Relaxed point defects in SnFe7 (Im-3m)

Each is one defect in a periodic cell, named by the atoms that it adds and removes. Nearby atoms may have rearranged, and its site needn't be the most stable one. Unless it was free, the lattice is the bulk crystal's, which may come from another functional.

One interstitial H atom (Fe7HSn, net moment 18.7 μB), relaxed in r2SCAN with the lattice free:
9
Lattice="-3.0113 -2.9912 2.9474 3.0083 -2.9883 -2.9474 3.0083 -2.9883 2.9474" pbc="T T T"
Sn 3.042 -3.053 -2.86
Fe 4.488 -4.581 -1.368
Fe 1.546 -4.55 -1.354
Fe 1.48 -1.592 -1.404
Fe 2.964 -6.015 0.088
Fe 0.012 -3.089 0.088
Fe 2.984 -3.127 0.088
Fe 1.546 -4.55 1.53
H 0.692 -4.589 3.035
